Relaxed structures from a DFT study of gaseous VO(NH2)2; name: diamidooxovanadium

They can include metastable forms and fragments. An ion may have rearranged or come apart. Learned potentials proposed many of the starting structures.

The neutral form of VO(NH2)2 (4 H, 2 N, 1 O and 1 V atoms, doublet), relaxed in ωB97X-D3(BJ):
8
pbc="F F F"
V -0.267 -0.198 -0.482
O -0.979 -0.728 -1.769
N 1.305 -1.04 0.045
H 1.868 -0.807 0.853
H 1.728 -1.815 -0.445
N -1.05 1.23 0.416
H -0.701 1.674 1.255
H -1.906 1.685 0.128

The cation of VO(NH2)2 (4 H, 2 N, 1 O and 1 V atoms, charge +1, singlet), relaxed in ωB97X-D3(BJ):
8
pbc="F F F"
V -0.527 -0.531 -0.175
O -0.885 -0.718 -1.644
N 1.174 -0.989 0.103
H 1.714 -0.759 0.934
H 1.772 -1.393 -0.613
N -1.015 1.095 0.371
H -0.702 1.542 1.231
H -1.531 1.753 -0.207

The anion of VO(NH2)2 (4 H, 2 N, 1 O and 1 V atoms, charge -1, triplet), relaxed in ωB97X-D3(BJ):
8
pbc="F F F"
V -0.222 -0.105 -0.669
O -0.679 -0.431 -2.2
N 1.339 -0.976 0.196
H 2.271 -0.901 -0.193
H 1.276 -1.888 0.636
N -1.19 1.131 0.535
H -0.76 1.525 1.361
H -2.036 1.646 0.335
